Relaxed point defects in GaZn2BrSe3 (P1)

Each is one defect in a periodic cell, named by the atoms that it adds and removes. Nearby atoms may have rearranged, and its site needn't be the most stable one. Unless it was free, the lattice is the bulk crystal's, which may come from another functional.

Se in place of one Zn atom (Br8Ga8Se25Zn15, charge +2), relaxed in r2SCAN+rVV10:
56
Lattice="-5.5378 -3.7987 7.8287 -5.5382 3.7998 -7.8286 -0.0235 -11.942 -7.8323" pbc="T T T"
Ga -5.584 -8.136 -11.785
Zn -5.474 -3.997 -11.754
Se -4.019 -9.912 -11.511
Br -6.966 -4.076 -9.762
Se -6.91 -8.16 -9.739
Zn -5.305 -7.778 -7.926
Se -4.113 -5.711 -7.856
Br -9.611 -9.855 -7.807
Br -4.103 -9.881 -7.788
Ga -5.42 0.141 -7.815
Br -4.198 -1.992 -7.748
Se -6.752 -11.823 -6.013
Se -1.211 -11.828 -6.015
Se -6.694 -3.916 -5.961
Zn -2.594 -9.895 -5.868
Se -6.767 -7.961 -5.863
Se -1.333 -7.82 -5.859
Se -6.878 0.05 -5.863
Zn -8.236 -9.978 -5.827
Se -8.294 -5.864 -5.786
Zn -2.748 -5.804 -5.828
Zn -8.213 -1.97 -5.806
Zn -2.585 -2.037 -5.807
Ga -5.596 -11.93 -3.941
Se -9.669 -9.859 -3.851
Se -4.122 -9.877 -3.894
Zn -5.376 -7.746 -3.856
Se -4.086 -1.95 -3.879
Zn -5.438 0.123 -3.877
Ga -5.447 -3.959 -3.796
Se -9.623 -1.956 -3.848
Se -4.039 -13.713 -3.688
Se -3.979 -5.829 -3.722
Se -9.598 -5.82 -3.552
Ga -2.648 -9.97 -1.957
Br -1.382 0.048 -1.957
Se -6.924 -11.933 -1.908
Ga -8.224 -9.941 -1.861
Br -6.924 -7.869 -1.919
Se -6.89 -4.089 -1.872
Se -1.35 -4.089 -1.856
Br -6.915 0.065 -1.946
Zn -8.177 -2.018 -1.832
Zn -2.658 -2.029 -1.841
Se -4.175 -9.521 -0.142
Zn -5.433 -11.647 0.009
Br -4.112 -5.737 0.019
Ga -5.419 -3.662 0.008
Se -9.7 -1.677 -0.003
Se -4.163 -1.676 0
Se -6.692 -7.757 1.87
Se -6.879 -3.745 1.949
Zn -8.362 -1.709 2.023
Zn -2.825 -1.698 2.029
Zn -5.445 -3.684 3.937
Ga -5.571 -7.681 3.964

Se in place of one Ga atom (Br8Ga7Se25Zn16, charge +1), loosely relaxed in r2SCAN+rVV10:
56
Lattice="-5.5378 -3.7987 7.8287 -5.5382 3.7998 -7.8286 -0.0235 -11.942 -7.8323" pbc="T T T"
Se -5.652 -8.042 -11.773
Zn -5.389 -3.889 -11.767
Se -4.119 -9.938 -11.519
Br -6.906 -4.144 -9.767
Se -7.002 -8.256 -9.604
Se -4.08 -5.694 -7.868
Br -9.64 -9.896 -7.757
Br -4.076 -9.884 -7.78
Zn -5.3 -7.751 -7.815
Br -4.126 -1.938 -7.793
Ga -5.428 0.112 -7.836
Se -1.329 -11.951 -6.056
Se -6.743 -11.844 -5.985
Se -6.726 -3.954 -5.969
Zn -8.049 -9.85 -5.898
Se -6.801 -7.791 -5.886
Se -6.898 0.024 -5.878
Zn -2.61 -9.871 -5.839
Se -1.317 -7.843 -5.841
Zn -8.292 -5.813 -5.797
Zn -2.755 -5.813 -5.816
Zn -8.173 -2.068 -5.782
Zn -2.614 -2.07 -5.802
Ga -5.581 -11.901 -3.909
Se -4.093 -9.883 -3.864
Se -9.388 -9.606 -3.875
Zn -5.391 -7.734 -3.931
Ga -5.524 -3.998 -3.909
Se -4.099 -1.986 -3.871
Se -9.655 -1.941 -3.853
Zn -5.511 0.001 -3.884
Se -4.054 -13.732 -3.664
Se -9.52 -5.783 -3.692
Se -3.979 -5.821 -3.711
Br -1.514 0.119 -2.005
Se -6.918 -11.887 -1.897
Br -6.793 -7.786 -1.865
Se -6.895 -4.088 -1.892
Se -1.342 -4.084 -1.885
Zn -8.214 -2.053 -1.852
Zn -2.671 -2.062 -1.853
Br -6.928 0.044 -1.925
Ga -2.71 -9.958 -1.835
Ga -8.114 -9.817 -1.831
Zn -5.396 -11.604 0.024
Se -4.12 -9.561 0.002
Br -4.126 -5.733 0.042
Ga -5.452 -3.693 -0.011
Se -9.737 -1.669 -0.005
Se -4.206 -1.69 -0.028
Se -6.706 -7.759 1.862
Se -6.909 -3.759 1.959
Zn -2.953 -1.858 2.016
Zn -8.344 -1.706 1.979
Ga -5.513 -7.763 3.927
Zn -5.467 -3.696 3.946

Zn in place of one Ga atom (Br8Ga7Se24Zn17, charge -1), relaxed in r2SCAN+rVV10:
56
Lattice="-5.5378 -3.7987 7.8287 -5.5382 3.7998 -7.8286 -0.0235 -11.942 -7.8323" pbc="T T T"
Ga -5.562 -8.032 -11.762
Zn -5.423 -3.998 -11.805
Se -4.056 -9.9 -11.53
Br -6.95 -4.081 -9.789
Se -6.899 -8.123 -9.735
Br -9.604 -9.874 -7.792
Br -4.114 -9.857 -7.776
Zn -5.376 -7.726 -7.805
Se -4.156 -5.695 -7.825
Br -4.116 -1.937 -7.786
Ga -5.411 0.124 -7.829
Se -6.743 -11.815 -5.975
Se -1.224 -11.818 -5.996
Se -1.346 -7.821 -5.877
Se -6.747 -3.956 -5.948
Se -6.879 0.056 -5.881
Zn -8.179 -9.893 -5.808
Zn -2.615 -9.874 -5.848
Se -6.864 -7.853 -5.847
Zn -8.294 -5.863 -5.823
Zn -2.82 -5.83 -5.846
Zn -8.146 -2.038 -5.774
Zn -2.594 -2.047 -5.791
Ga -5.595 -11.901 -3.88
Se -9.649 -9.856 -3.857
Se -4.118 -9.854 -3.867
Zn -5.472 -7.734 -3.879
Ga -5.507 -3.995 -3.909
Se -9.641 -1.97 -3.857
Se -4.1 -1.964 -3.875
Zn -5.434 0.118 -3.903
Se -4.03 -13.725 -3.708
Se -9.554 -5.854 -3.724
Se -4.001 -5.832 -3.704
Br -6.917 0.042 -1.958
Br -1.391 0.035 -1.963
Se -6.899 -11.962 -1.9
Ga -2.698 -9.951 -1.864
Br -6.903 -7.823 -1.917
Se -6.868 -4.074 -1.882
Se -1.327 -4.089 -1.879
Zn -2.661 -2.058 -1.864
Zn -8.201 -9.941 -1.802
Zn -8.197 -2.046 -1.848
Zn -5.41 -11.608 -0.023
Se -4.117 -9.558 -0.021
Ga -5.421 -3.676 0.003
Se -9.69 -1.683 0.011
Se -4.155 -1.689 -0.007
Br -4.118 -5.737 0.053
Se -6.733 -7.765 1.877
Se -6.883 -3.743 1.954
Zn -8.339 -1.673 2.045
Zn -2.811 -1.687 2.027
Ga -5.51 -7.801 3.919
Zn -5.432 -3.69 3.932

Ga in place of one Zn atom (Br8Ga9Se24Zn15, charge +1), relaxed in r2SCAN+rVV10:
56
Lattice="-5.5378 -3.7987 7.8287 -5.5382 3.7998 -7.8286 -0.0235 -11.942 -7.8323" pbc="T T T"
Ga -5.592 -8.12 -11.762
Zn -5.438 -3.985 -11.786
Se -4.037 -9.915 -11.517
Br -6.931 -4.07 -9.773
Se -6.922 -8.134 -9.724
Zn -5.37 -7.764 -7.851
Br -9.624 -9.862 -7.788
Br -4.122 -9.857 -7.754
Se -4.128 -5.713 -7.847
Br -4.13 -1.953 -7.787
Ga -5.412 0.126 -7.831
Se -6.753 -11.814 -5.983
Se -1.224 -11.826 -5.994
Se -6.749 -3.978 -5.952
Se -6.878 -7.827 -5.856
Se -1.348 -7.822 -5.857
Se -6.872 0.042 -5.878
Zn -8.185 -9.916 -5.832
Zn -2.609 -9.888 -5.84
Ga -8.276 -5.839 -5.815
Zn -2.759 -5.8 -5.821
Zn -8.172 -2.016 -5.809
Zn -2.599 -2.039 -5.797
Ga -5.582 -11.91 -3.917
Se -9.656 -9.87 -3.856
Se -4.121 -9.854 -3.856
Zn -5.419 -7.738 -3.907
Ga -5.497 -3.993 -3.858
Se -9.623 -1.956 -3.867
Se -4.107 -1.983 -3.88
Zn -5.433 0.104 -3.892
Se -9.529 -5.843 -3.754
Se -4.034 -13.714 -3.689
Se -3.992 -5.839 -3.717
Br -6.915 0.049 -1.956
Br -1.391 0.036 -1.959
Se -6.913 -11.929 -1.888
Ga -2.667 -9.938 -1.885
Br -6.927 -7.887 -1.925
Se -6.882 -4.086 -1.873
Se -1.321 -4.1 -1.894
Zn -2.66 -2.058 -1.861
Ga -8.235 -9.948 -1.846
Zn -8.191 -2.034 -1.841
Zn -5.413 -11.62 0.031
Se -4.094 -9.55 0.01
Br -4.115 -5.741 0.027
Ga -5.419 -3.671 0.006
Se -9.7 -1.679 0.003
Se -4.156 -1.686 -0.01
Se -6.709 -7.749 1.863
Se -6.878 -3.75 1.955
Zn -8.354 -1.703 2.029
Zn -2.821 -1.71 2.023
Ga -5.519 -7.731 3.923
Zn -5.442 -3.685 3.939

Ga in place of one Zn atom (Br8Ga9Se24Zn15, charge -1), loosely relaxed in r2SCAN+rVV10:
56
Lattice="-5.5378 -3.7987 7.8287 -5.5382 3.7998 -7.8286 -0.0235 -11.942 -7.8323" pbc="T T T"
Se -3.996 -10.006 -11.552
Ga -5.623 -8.236 -11.602
Se -4.207 -6.09 -11.616
Zn -5.501 -3.925 -11.596
Ga -7.647 -5.929 -10.059
Se -6.924 -8.489 -9.655
Br -6.499 -3.362 -9.511
Zn -5.411 -7.936 -7.89
Ga -5.447 0.145 -7.86
Br -9.73 -9.859 -7.756
Se -4.18 -5.843 -7.797
Br -4.011 -9.944 -7.699
Br -4.042 -1.85 -7.747
Se -6.876 -11.816 -6.052
Ga -8.328 -5.84 -5.974
Se -6.721 -3.982 -5.957
Se -1.21 -11.831 -5.88
Se -6.944 -7.858 -5.872
Se -6.898 0.058 -5.901
Zn -8.302 -9.911 -5.791
Se -1.285 -7.847 -5.787
Zn -2.779 -5.912 -5.794
Zn -8.138 -2.035 -5.818
Zn -2.569 -2.046 -5.756
Zn -2.64 -9.892 -5.663
Ga -5.693 -11.849 -3.98
Se -4.284 -9.908 -3.855
Zn -5.491 -7.82 -3.941
Se -9.479 -5.787 -3.855
Ga -5.496 -4.053 -3.871
Se -9.633 -1.955 -3.905
Se -4.119 -2.008 -3.879
Zn -5.443 0.069 -3.921
Se -4.112 -13.669 -3.703
Se -4.03 -5.916 -3.692
Br -6.94 -0.053 -1.996
Se -6.933 -11.921 -1.864
Br -7.026 -7.895 -1.921
Se -6.866 -4.134 -1.869
Se -1.346 -3.931 -1.945
Zn -8.214 -2.115 -1.875
Zn -2.67 -1.926 -1.864
Br -1.363 0.119 -1.948
Ga -8.297 -9.979 -1.823
Se -3.948 -9.54 -0.171
Zn -5.359 -11.475 0.018
Br -4.106 -5.758 0.02
Ga -5.396 -3.689 -0.001
Se -9.719 -1.677 -0.039
Se -4.171 -1.679 0.01
Se -6.764 -7.797 1.843
Se -6.864 -3.75 1.942
Zn -8.389 -1.725 1.988
Zn -2.838 -1.658 2.059
Ga -5.515 -7.752 3.865
Zn -5.436 -3.67 3.924
